Relaxed structures from a DFT study of these cases:
- an N vacancy with added 2 H near the interface of SiO2 on GaN(1-100)
- an N vacancy near the interface of SiO2 on GaN(1-100)

They can include metastable forms and reference structures, such as a clean host or a free molecule. Learned potentials proposed many of the starting structures, and made any amorphous part.

A periodic cell (Ga80H6N79O70Si35, charge -1), relaxed in r2SCAN:
270
Lattice="12.7344 0 0 0 10.3688 0 -0.7418 0.9081 25.2844" pbc="T T T"
N 10.879 4.698 0.407
Ga 10.907 2.724 0.579
N 1.39 4.747 0.648
N 4.56 4.86 0.585
Ga 10.928 7.928 0.632
Ga 1.392 8.04 0.63
N 10.857 9.881 0.625
N 1.478 10.028 0.588
Ga 1.405 2.792 0.657
N 7.692 4.618 0.678
Ga 7.74 8.026 0.661
Ga 4.594 2.901 0.775
Ga 4.552 8.083 0.806
N 4.629 10.034 0.804
Ga 7.736 2.708 0.924
N 7.704 9.999 0.871
Ga 12.525 0.236 1.477
Ga 9.322 5.365 1.531
Ga 12.477 5.42 1.459
N 12.517 2.187 1.552
Ga 6.157 5.439 1.631
Ga 2.964 5.483 1.577
N 9.333 7.312 1.6
N 12.538 7.371 1.577
Ga 9.352 0.214 1.7
Ga 2.995 0.294 1.679
N 2.986 2.244 1.657
N 9.407 2.158 1.705
N 2.927 7.424 1.668
N 6.164 7.383 1.658
Ga 6.156 0.28 1.814
N 6.113 2.218 1.804
N 12.506 4.785 3.33
N 12.533 9.972 3.349
Ga 12.517 2.824 3.397
N 2.976 4.813 3.412
N 9.343 4.776 3.397
Ga 9.343 7.973 3.439
Ga 12.528 8.007 3.409
Ga 9.374 2.825 3.504
Ga 2.973 2.86 3.485
N 6.151 4.808 3.468
Ga 2.95 8.029 3.494
Ga 6.162 8.006 3.5
N 9.351 9.931 3.497
N 2.976 9.987 3.478
Ga 6.153 2.86 3.586
N 6.154 9.956 3.58
Ga 1.36 0.252 4.35
Ga 1.356 5.43 4.324
Ga 10.944 5.42 4.327
N 10.948 7.368 4.346
Ga 7.772 0.234 4.433
Ga 10.964 0.226 4.353
Ga 4.55 0.254 4.441
N 1.364 2.207 4.355
N 4.544 2.207 4.434
N 7.777 2.193 4.425
N 10.966 2.182 4.385
Ga 4.55 5.447 4.389
Ga 7.766 5.426 4.378
N 1.36 7.381 4.38
N 4.551 7.392 4.401
N 7.758 7.369 4.392
Ga 1.374 2.837 6.202
Ga 10.947 2.832 6.218
N 1.375 4.79 6.169
N 4.568 4.795 6.219
N 7.766 4.787 6.214
N 10.939 4.785 6.173
Ga 1.384 8.017 6.219
Ga 4.56 8.018 6.25
Ga 7.749 8.012 6.235
Ga 10.94 8.01 6.187
N 1.379 9.974 6.181
N 4.561 9.969 6.247
N 7.758 9.964 6.246
N 10.95 9.965 6.185
Ga 4.564 2.843 6.26
Ga 7.772 2.835 6.258
N -0.207 2.194 7.127
N 2.961 2.193 7.123
N 6.171 2.195 7.148
Ga 2.961 5.433 7.131
Ga 6.171 5.428 7.147
Ga 9.365 5.424 7.145
Ga 12.523 5.422 7.125
N -0.208 7.371 7.106
N 9.353 7.373 7.102
Ga -0.203 10.608 7.118
Ga 2.962 10.607 7.139
Ga 9.363 10.611 7.128
N 9.365 2.198 7.161
N 2.969 7.383 7.158
N 6.153 7.379 7.161
Ga 6.159 10.605 7.156
Ga -0.215 8.001 8.94
Ga 9.354 8.019 8.938
N -0.204 9.962 8.933
N 9.352 9.979 8.946
Ga -0.212 2.844 8.962
Ga 2.981 2.832 8.956
Ga 6.18 2.836 8.988
Ga 9.359 2.843 9.012
N -0.211 4.789 8.962
N 2.973 4.784 8.955
N 6.184 4.789 8.979
N 9.374 4.787 8.986
Ga 2.978 8.014 9.031
Ga 6.144 8.008 9.022
N 2.978 9.962 8.954
N 6.159 9.96 8.972
N 1.382 2.181 9.831
N 10.918 7.364 9.825
N 4.582 2.168 9.851
N 7.76 2.208 9.938
N 10.952 2.224 9.927
Ga 1.378 5.427 9.909
Ga 4.568 5.427 9.888
Ga 7.786 5.409 9.924
N 1.383 7.367 9.892
N 7.776 7.362 9.852
Ga 1.391 10.593 9.871
Ga 4.561 10.573 9.907
Ga 7.754 10.618 9.867
Ga 10.949 10.633 9.855
Ga 10.96 5.425 9.961
N 4.555 7.376 9.988
Ga 1.42 2.839 11.634
N 10.928 10.017 11.649
Ga 4.574 2.824 11.66
N 1.405 4.793 11.717
N 4.596 4.774 11.682
Ga 7.859 8.025 11.652
Ga 0.856 8.069 11.677
Ga 11.112 8.053 11.669
N 1.393 9.933 11.667
N 4.56 9.918 11.715
N 7.755 9.972 11.667
Ga 7.749 2.844 11.802
Ga 10.995 2.857 11.792
N 7.835 4.784 11.775
N 11.004 4.814 11.838
Ga 4.585 7.978 11.901
N 2.985 2.15 12.502
N -0.125 2.086 12.612
N 9.371 2.171 12.644
Ga 6.188 5.376 12.649
N 6.34 7.324 12.621
N 9.48 7.442 12.62
Ga -0.203 10.508 12.612
Ga 6.153 10.52 12.649
Ga 9.352 10.603 12.569
N 6.133 2.12 12.703
Ga 3.013 5.428 12.7
Ga 2.955 10.507 12.689
Ga 9.409 5.466 12.779
Ga -0.098 5.279 12.936
N 3.322 7.269 13.223
H 9.378 2.446 13.63
H 0.176 6.624 13.628
Si 2.933 2.782 14.142
O 2.84 4.363 14.143
O -0.144 9.412 14.069
O 6.015 4.388 14.17
Si 9.361 8.173 14.239
O 6.166 9.532 14.184
O 9.355 9.78 14.17
H 2.888 10.172 14.167
Si 0.094 2.577 14.278
Si 5.804 2.814 14.306
O -0.267 4.115 14.346
Si 6.475 7.96 14.269
O 9.241 5.147 14.571
O 1.584 2.162 14.796
O 4.328 2.313 14.802
Si 3.798 7.391 14.925
O 7.953 7.655 14.868
O 10.677 7.73 15.046
O 11.801 1.679 15.15
O 5.401 7.05 15.059
O 6.742 2.156 15.421
Si 11.908 8.778 15.375
O 3.831 8.835 15.732
O 2.977 6.369 15.889
Si 9.235 4.685 16.102
O 10.135 3.348 16.183
O 0.222 7.819 16.172
H 11.418 9.768 16.317
Si 11.29 2.328 16.535
O 7.798 4.171 16.646
Si 7.204 2.696 16.869
O 8.152 1.469 17.281
O -0.218 3.064 17.286
O 9.722 5.696 17.271
Si 3.81 9.125 17.327
O 2.604 10.21 17.448
O 10.75 1.157 17.497
Si 2.807 6.328 17.499
Si 0.18 7.519 17.758
O 1.258 6.332 17.983
O 3.462 7.708 18.044
O 6.128 2.88 18.051
O 3.52 5.044 18.187
O 5.087 9.625 18.231
Si 9.334 1.077 18.259
O 11.499 7.13 18.386
O 0.538 8.886 18.525
Si 10.108 6.392 18.667
Si 1.531 10.132 18.652
O 0.688 1.102 18.786
Si 0.315 2.659 18.756
O 9.155 9.953 18.768
O 1.58 3.546 19.092
O 8.938 7.416 19.114
O 9.353 2.186 19.442
Si 3.07 4.008 19.358
Si 5.635 2.523 19.54
O 4.034 2.721 19.458
O 11.908 2.971 19.842
Si 8.637 8.839 19.799
Si 5.666 9.815 19.762
O 6.018 1.015 19.939
O 10.349 5.443 19.974
O 7.04 8.985 20.006
O 2.406 9.883 19.963
Si 10.578 2.35 20.493
O 6.268 3.467 20.706
O 3.103 4.708 20.808
O 3.2 7.294 20.751
O 10.955 0.857 20.954
Si 3.09 8.89 21.008
O 4.644 9.391 20.967
O 8.107 5.277 21.221
O 5.433 5.914 21.169
O 9.492 9.022 21.182
Si 9.7 4.983 21.385
Si 3.821 5.986 21.441
Si 6.587 4.817 21.527
O 10.03 3.405 21.587
O -0.64 8.919 21.794
Si 10.756 9.854 21.786
O 2.081 8.98 22.258
O 10.333 5.71 22.723
Si 0.593 9.21 22.837
O 3.447 5.935 23.032
O 0.343 10.809 23.12
O 6.534 4.697 23.153
O 10.54 10.394 23.293
O 2.65 0.897 23.811
O 8.228 11.053 23.793
O 8.243 6.547 23.902
O 5.445 11.106 23.863
Si 9.849 6.441 24.096
O 5.618 6.876 24.129
Si 1.111 1.268 24.245
Si 6.848 5.855 24.232
O 0.499 8.366 24.205
Si 9.765 1.022 24.263
O 0.788 2.83 24.341
Si 4.022 6.682 24.333
O 10.39 7.913 24.344
O 10.125 2.584 24.353
H 7.078 8.742 24.438
Si 6.882 1.193 24.516
Si 4.043 1.321 24.479
O 4.08 2.917 24.517
O 3.471 8.162 24.513
O 7.001 2.767 24.631
H 0.675 6.012 24.972

A periodic cell (Ga80H6N79O70Si35, charge -1), relaxed in r2SCAN:
270
Lattice="12.7344 0 0 0 10.3688 0 -0.7418 0.9081 25.2844" pbc="T T T"
N 10.886 4.71 0.425
Ga 10.903 2.735 0.592
N 4.573 4.854 0.628
Ga 10.93 7.941 0.642
Ga 1.393 8.05 0.614
N 10.851 9.895 0.634
N 1.466 10.04 0.591
Ga 1.402 2.803 0.675
N 7.707 4.622 0.697
N 1.393 4.757 0.662
Ga 7.734 8.025 0.677
Ga 4.594 2.896 0.798
Ga 4.548 8.074 0.799
N 4.623 10.028 0.814
Ga 7.732 2.709 0.939
N 7.697 9.994 0.889
Ga 12.52 0.245 1.489
Ga 9.33 5.373 1.55
Ga 12.481 5.431 1.473
N 12.512 2.196 1.563
Ga 2.965 5.49 1.595
N 9.334 7.32 1.607
N 12.544 7.383 1.578
Ga 9.345 0.22 1.713
Ga 2.987 0.294 1.687
N 2.981 2.244 1.671
N 9.403 2.164 1.718
Ga 6.167 5.439 1.656
N 2.922 7.431 1.668
N 6.157 7.382 1.669
Ga 6.148 0.278 1.828
N 6.112 2.217 1.823
N 12.5 4.793 3.342
Ga 12.508 2.831 3.409
N 2.97 4.818 3.427
N 9.338 4.783 3.412
Ga 9.335 7.981 3.448
Ga 12.524 8.015 3.416
N 12.523 9.98 3.36
Ga 9.366 2.832 3.517
Ga 2.965 2.863 3.497
N 6.149 4.81 3.487
Ga 2.941 8.034 3.499
Ga 6.149 8.011 3.51
N 9.341 9.939 3.509
N 2.964 9.991 3.487
Ga 6.146 2.862 3.602
N 6.142 9.959 3.594
Ga 1.349 5.436 4.336
Ga 10.937 5.429 4.34
Ga 7.761 0.24 4.445
Ga 10.954 0.234 4.367
Ga 1.348 0.257 4.363
N 1.355 2.212 4.364
N 4.535 2.211 4.446
N 7.771 2.198 4.439
N 10.957 2.19 4.396
Ga 7.761 5.433 4.394
Ga 4.545 5.452 4.401
N 1.352 7.387 4.39
N 4.539 7.397 4.413
N 7.747 7.376 4.399
N 10.94 7.377 4.353
Ga 4.536 0.257 4.454
Ga 1.362 2.84 6.212
Ga 10.933 2.842 6.229
N 1.363 4.795 6.178
N 4.563 4.801 6.228
N 7.755 4.796 6.227
N 10.924 4.795 6.184
Ga 1.366 8.021 6.233
Ga 7.727 8.023 6.242
Ga 10.921 8.019 6.196
N 1.36 9.978 6.195
N 10.931 9.974 6.197
Ga 4.552 2.848 6.271
Ga 7.759 2.844 6.271
Ga 4.542 8.023 6.267
N 4.54 9.973 6.261
N 7.74 9.974 6.259
N 2.949 2.192 7.128
N 12.513 2.199 7.133
Ga 2.954 5.437 7.132
Ga 12.51 5.43 7.13
N 9.328 7.386 7.107
N 12.504 7.378 7.115
Ga 9.345 10.624 7.142
Ga 12.513 10.613 7.135
N 6.159 2.204 7.161
N 9.351 2.21 7.173
Ga 6.162 5.438 7.163
Ga 9.35 5.438 7.157
N 2.95 7.386 7.176
N 6.136 7.388 7.178
Ga 2.941 10.607 7.158
Ga 6.138 10.614 7.167
N 2.975 4.78 8.947
Ga 9.312 8.042 8.942
Ga -0.224 2.846 8.967
Ga 2.968 2.826 8.96
Ga 6.164 2.85 9
Ga 9.34 2.861 9.022
N -0.226 4.793 8.964
N 6.182 4.803 8.996
N 9.355 4.803 8.999
Ga -0.255 8.005 8.955
Ga 6.118 8.019 9.043
N -0.24 9.966 8.95
N 2.948 9.956 8.975
N 6.131 9.97 8.981
N 9.324 10.002 8.962
Ga 2.944 8.01 9.058
N 1.369 2.151 9.819
N 10.862 7.384 9.821
N 4.568 2.171 9.86
N 10.936 2.248 9.934
Ga 1.38 5.42 9.884
Ga 4.559 5.432 9.895
N 1.335 7.357 9.902
N 7.75 7.386 9.889
Ga 1.355 10.563 9.902
Ga 4.534 10.576 9.921
Ga 7.721 10.641 9.876
Ga 10.922 10.653 9.879
N 7.743 2.234 9.955
Ga 7.779 5.435 9.953
Ga 10.943 5.454 9.95
N 4.529 7.381 10.01
Ga 1.43 2.792 11.616
Ga 4.566 2.826 11.669
N 1.469 4.724 11.661
N 4.612 4.774 11.684
Ga 0.772 8.001 11.702
Ga 7.833 8.058 11.695
Ga 11.058 8.085 11.675
N 1.344 9.89 11.706
N 4.533 9.927 11.73
N 7.712 10.005 11.671
N 10.879 10.06 11.682
Ga 7.735 2.889 11.817
Ga 10.992 2.89 11.789
N 7.855 4.831 11.819
N 11.024 4.876 11.839
Ga 4.576 7.989 11.928
N 2.983 2.132 12.513
N -0.133 2.096 12.605
N 9.363 2.232 12.642
Ga 9.302 10.667 12.56
N 6.124 2.151 12.724
Ga 3.041 5.433 12.698
Ga 6.184 5.405 12.666
N 6.319 7.348 12.665
N 9.437 7.519 12.721
Ga -0.24 10.478 12.663
Ga 2.922 10.486 12.705
Ga 6.121 10.549 12.667
Ga -0.011 5.306 12.797
Ga 9.436 5.532 12.842
H 0.938 6.773 12.903
N 3.394 7.241 13.271
H 9.373 2.498 13.628
H 11.851 6.834 13.783
Si 2.922 2.788 14.143
O 2.843 4.371 14.139
O -0.215 9.281 14.114
Si 0.091 2.661 14.242
O 5.995 4.427 14.191
O 6.085 9.561 14.203
O 9.167 9.912 14.182
H 2.832 10.18 14.187
Si 5.786 2.851 14.324
O -0.164 4.238 14.277
Si 6.411 7.994 14.311
Si 9.232 8.323 14.323
O 9.47 5.121 14.631
O 1.555 2.194 14.79
O 4.315 2.328 14.816
Si 11.964 7.943 14.791
O 7.873 7.702 14.937
Si 3.785 7.393 14.96
O 11.737 1.777 15.06
O 5.385 7.097 15.165
O 10.441 7.997 15.331
O 6.729 2.216 15.442
O 3.733 8.866 15.733
O 2.963 6.391 15.952
O 0.071 7.287 15.982
Si 9.404 4.713 16.18
O 10.352 3.435 16.463
Si 11.374 2.228 16.565
O 7.939 4.187 16.616
Si 7.29 2.74 16.855
O 8.232 1.489 17.191
O -0.003 2.734 17.273
O 9.813 5.8 17.312
Si 3.952 9.157 17.312
O 10.779 0.989 17.411
Si 2.872 6.419 17.571
Si 0.149 7.573 17.572
O 0.445 9.166 17.647
O 2.854 10.302 17.68
O 5.339 9.64 18.033
O 6.279 2.955 18.087
O 1.338 6.596 18.078
O 3.69 7.731 18.059
Si 9.368 1.056 18.206
O 3.521 5.111 18.269
O 11.558 7.306 18.439
Si 1.497 10.021 18.51
Si 10.182 6.505 18.709
Si 0.442 2.535 18.809
O 9.045 9.998 18.814
O 0.864 1.008 19.067
O 1.651 3.517 19.083
O 8.96 7.463 19.16
O 9.448 2.219 19.336
O 4.138 2.751 19.421
Si 3.127 4.003 19.385
Si 5.733 2.536 19.539
Si 5.67 9.83 19.631
O 1.867 9.061 19.73
O 11.977 2.944 19.795
O 6.077 1.005 19.881
Si 8.585 8.865 19.851
O 10.449 5.546 20.006
O 6.974 8.956 20.079
Si 10.625 2.364 20.44
O 4.363 9.52 20.567
O 6.366 3.41 20.759
O 10.941 0.871 20.937
O 3.142 4.612 20.877
O 3.284 7.193 20.893
Si 2.95 8.757 20.862
O 8.168 5.285 21.198
O 5.476 5.825 21.227
O 9.46 9.063 21.22
Si 9.764 5.018 21.377
O 10.092 3.434 21.524
Si 3.875 5.867 21.539
Si 6.675 4.777 21.558
O 12.089 8.956 21.79
Si 10.746 9.884 21.794
O 2.104 9.113 22.187
O 10.353 5.71 22.753
Si 0.613 9.268 22.802
O 3.479 5.807 23.119
O 0.336 10.859 23.108
O 6.661 4.68 23.182
O 10.543 10.429 23.299
O 2.638 0.915 23.831
O 8.22 11.051 23.808
O 8.266 6.599 23.933
O 5.435 11.096 23.873
Si 9.871 6.458 24.116
O 5.629 6.842 24.128
O 0.555 8.414 24.169
Si 9.754 1.04 24.274
Si 1.1 1.293 24.253
Si 6.889 5.863 24.254
O 10.099 2.605 24.359
O 0.78 2.856 24.354
Si 4.038 6.643 24.371
O 10.431 7.925 24.357
Si 6.871 1.182 24.534
Si 4.038 1.323 24.492
O 4.087 2.919 24.536
O 3.478 8.124 24.513
H 7.045 8.746 24.452
O 6.977 2.753 24.657
H 0.682 6.013 24.983

A periodic cell (Ga80H6N79O70Si35, charge +2, net moment 1 μB), relaxed in r2SCAN:
270
Lattice="12.7344 0 0 0 10.3688 0 -0.7418 0.9081 25.2844" pbc="T T T"
N 10.868 4.719 0.517
Ga 10.893 2.745 0.615
Ga 1.394 2.803 0.636
N 1.377 4.759 0.645
N 4.568 4.843 0.59
Ga 10.928 7.949 0.632
Ga 1.388 8.051 0.599
N 10.844 9.904 0.637
N 1.457 10.036 0.572
N 7.705 4.632 0.71
Ga 7.738 8.024 0.666
Ga 4.542 8.062 0.746
Ga 4.588 2.889 0.759
N 4.616 10.018 0.791
Ga 7.726 2.712 0.921
N 7.694 9.986 0.884
Ga 12.518 0.253 1.466
Ga 12.482 5.444 1.48
Ga 2.962 5.491 1.548
Ga 2.982 0.296 1.649
N 2.973 2.247 1.644
N 12.513 2.201 1.558
Ga 6.151 5.443 1.625
Ga 9.314 5.388 1.577
N 9.337 7.332 1.619
N 2.924 7.431 1.645
N 6.15 7.383 1.647
N 12.542 7.395 1.579
Ga 9.335 0.225 1.703
N 9.388 2.168 1.726
Ga 6.14 0.279 1.798
N 6.102 2.217 1.804
Ga 12.512 2.848 3.388
N 2.968 4.833 3.402
N 9.336 4.798 3.437
N 12.505 4.809 3.352
Ga 9.345 8.002 3.441
Ga 12.527 8.039 3.398
N 12.524 9.999 3.355
Ga 9.362 2.847 3.506
Ga 2.963 2.878 3.456
N 6.146 4.825 3.473
Ga 2.944 8.05 3.46
Ga 6.155 8.026 3.473
N 2.964 10.006 3.468
N 9.346 9.955 3.514
Ga 6.142 2.876 3.568
N 6.146 9.973 3.581
Ga 1.353 0.282 4.327
Ga 10.96 0.258 4.344
Ga 1.357 5.461 4.302
Ga 10.943 5.452 4.323
Ga 4.538 0.28 4.411
Ga 7.762 0.26 4.417
N 1.359 2.235 4.354
N 4.531 2.231 4.427
N 7.763 2.216 4.431
N 10.96 2.212 4.393
Ga 4.541 5.472 4.357
Ga 7.753 5.454 4.366
N 1.356 7.411 4.382
N 4.543 7.416 4.389
N 7.753 7.397 4.396
N 10.953 7.4 4.371
Ga 1.366 2.879 6.175
Ga 4.553 2.883 6.228
Ga 7.759 2.873 6.236
Ga 10.94 2.873 6.201
N 1.369 4.833 6.168
N 4.56 4.835 6.209
N 7.754 4.826 6.219
N 10.936 4.828 6.187
Ga 1.372 8.064 6.197
Ga 4.557 8.062 6.208
Ga 7.752 8.056 6.213
Ga 10.95 8.057 6.191
N 1.367 10.017 6.183
N 4.551 10.009 6.24
N 10.946 10.008 6.202
N 7.756 10.004 6.255
Ga -0.207 0.29 7.104
Ga 2.953 0.295 7.102
Ga 6.149 0.287 7.121
Ga 9.358 0.289 7.114
N 2.952 2.245 7.117
N 6.158 2.242 7.144
N 12.521 2.242 7.129
Ga 2.957 5.478 7.088
Ga 6.156 5.476 7.106
Ga 9.352 5.471 7.104
Ga 12.524 5.48 7.09
N 2.962 7.428 7.139
N 6.151 7.425 7.148
N 9.359 7.421 7.13
N 9.353 2.243 7.162
N -0.201 7.429 7.169
Ga -0.217 2.899 8.932
Ga 2.973 2.897 8.921
N 2.966 4.851 8.941
Ga 2.988 8.09 8.949
Ga 9.354 8.089 8.929
N 2.964 10.032 8.942
Ga 6.162 2.893 8.955
Ga 9.335 2.894 8.979
N 6.163 4.848 8.965
N 9.35 4.848 8.975
N -0.211 4.857 8.956
Ga -0.177 8.091 8.988
Ga 6.147 8.081 8.965
N -0.208 10.033 8.96
N 6.149 10.025 8.962
N 9.349 10.037 8.97
N 4.567 2.249 9.848
N 1.374 2.255 9.823
Ga 1.386 5.513 9.84
Ga 4.56 5.501 9.841
Ga 7.733 10.69 9.842
N 7.741 2.278 9.938
N 10.933 2.278 9.909
Ga 7.748 5.48 9.855
Ga 10.945 5.487 9.852
N 7.776 7.43 9.868
N 10.944 7.438 9.918
N 4.549 7.451 9.938
Ga 1.387 10.671 9.856
Ga 4.549 10.661 9.86
Ga 10.947 10.695 9.852
N 1.432 7.46 9.965
Ga 1.393 2.913 11.598
Ga 4.561 2.906 11.641
Ga 7.737 8.13 11.64
Ga 10.94 2.882 11.734
N 1.372 4.899 11.67
N 4.568 4.866 11.66
Ga 10.86 8.176 11.661
N 1.417 10.036 11.69
N 4.527 10.031 11.688
N 7.714 10.057 11.666
N 10.932 10.064 11.705
Ga 7.702 2.889 11.787
N 7.769 4.851 11.762
N 10.917 4.875 11.762
Ga 4.58 8.1 11.779
Ga 1.616 8.152 11.767
N 2.96 2.306 12.508
Ga 9.331 5.609 12.491
O -0.105 7.464 12.484
N -0.164 2.239 12.58
N 9.336 2.245 12.631
Ga 6.123 5.444 12.65
Ga 2.989 5.476 12.611
N 6.223 7.397 12.579
Ga 6.11 10.621 12.649
Ga 9.307 10.683 12.574
N 6.098 2.212 12.723
Ga -0.184 5.287 12.685
N 9.358 7.522 12.741
Ga -0.172 10.598 12.711
Ga 2.976 10.703 12.694
N 3.045 7.438 13.029
H -0.134 7.81 13.395
H 9.366 2.494 13.622
H 11.586 6.495 13.987
Si 2.902 2.947 14.15
O 2.872 4.537 14.13
Si 0.035 2.768 14.243
O 6.091 4.471 14.186
Si 6.231 8.021 14.226
O 5.98 9.595 14.159
O 9.113 9.905 14.186
H 2.872 10.334 14.162
Si 5.788 2.906 14.344
O -0.188 4.364 14.253
Si 9.077 8.331 14.361
O 1.52 2.355 14.761
O 4.286 2.461 14.81
O 5.073 7.075 14.86
Si 3.504 7.529 14.857
O 7.681 7.679 14.869
O 11.643 1.938 15.065
O 10.009 5.309 15.292
Si 11.055 6.549 15.339
O 10.239 7.931 15.391
O 6.672 2.188 15.458
O 3.635 8.946 15.658
O 2.607 6.552 15.793
O 12.238 6.648 16.372
O 8.146 3.972 16.484
Si 11.48 2.054 16.681
Si 9.598 4.558 16.707
Si 7.351 2.612 16.855
O 10.633 3.384 16.971
O 8.246 1.319 17.142
O 0.214 2.292 17.272
Si 3.86 9.108 17.283
O 10.761 0.786 17.362
Si 2.721 6.353 17.441
O 0.392 8.928 17.544
O 2.717 10.185 17.681
O 9.723 5.657 17.846
Si -0.025 7.375 17.761
O 3.645 7.606 17.884
O 3.356 4.963 17.965
O 5.251 9.578 17.977
O 6.471 3.012 18.127
O 1.258 6.463 18.123
Si 9.361 0.877 18.201
Si 1.391 9.783 18.518
O 11.486 7.338 18.793
O 8.996 9.828 18.817
Si 0.517 2.269 18.869
O 1.737 3.233 19.137
O 0.781 0.717 19.221
Si 10.168 6.479 19.166
O 9.453 2.062 19.31
Si 3.133 3.983 19.262
O 4.269 2.856 19.36
Si 5.832 2.546 19.54
O 8.885 7.362 19.535
Si 5.585 9.839 19.578
O 6.102 0.983 19.738
O 11.976 2.814 19.683
O 1.833 8.749 19.653
Si 8.472 8.849 19.994
O 6.849 8.939 20.094
Si 10.654 2.23 20.401
O 10.604 5.52 20.372
O 4.215 9.685 20.45
O 3.112 4.786 20.652
O 6.463 3.272 20.843
Si 2.93 8.746 20.835
O 10.997 11.111 20.872
O 3.574 7.302 20.964
O 5.558 5.68 21.163
O 8.26 5.099 21.334
O 9.317 9.159 21.351
Si 3.97 5.858 21.479
O 10.165 3.241 21.555
Si 6.732 4.659 21.625
Si 9.835 4.825 21.609
O 12.008 8.874 21.842
Si 10.706 9.856 21.842
O 2.03 9.097 22.111
Si 0.567 9.231 22.796
O 10.395 5.468 22.999
O 3.549 5.741 23.053
O 0.323 10.828 23.084
O 6.626 4.665 23.242
O 10.565 10.481 23.316
O 2.63 0.889 23.806
O 8.22 11.044 23.802
O 8.283 6.577 23.937
O 5.433 11.076 23.859
O 5.637 6.862 24.122
Si 1.09 1.274 24.221
Si 9.874 6.414 24.209
O 0.561 8.388 24.168
Si 9.739 1.066 24.282
O 0.768 2.837 24.327
Si 6.89 5.876 24.268
Si 4.043 6.617 24.316
O 10.062 2.634 24.379
O 10.441 7.892 24.37
H 7.089 8.734 24.445
Si 6.865 1.167 24.522
Si 4.03 1.307 24.462
O 4.078 2.903 24.505
O 3.451 8.088 24.47
O 6.975 2.736 24.656
H 0.65 6.027 24.969
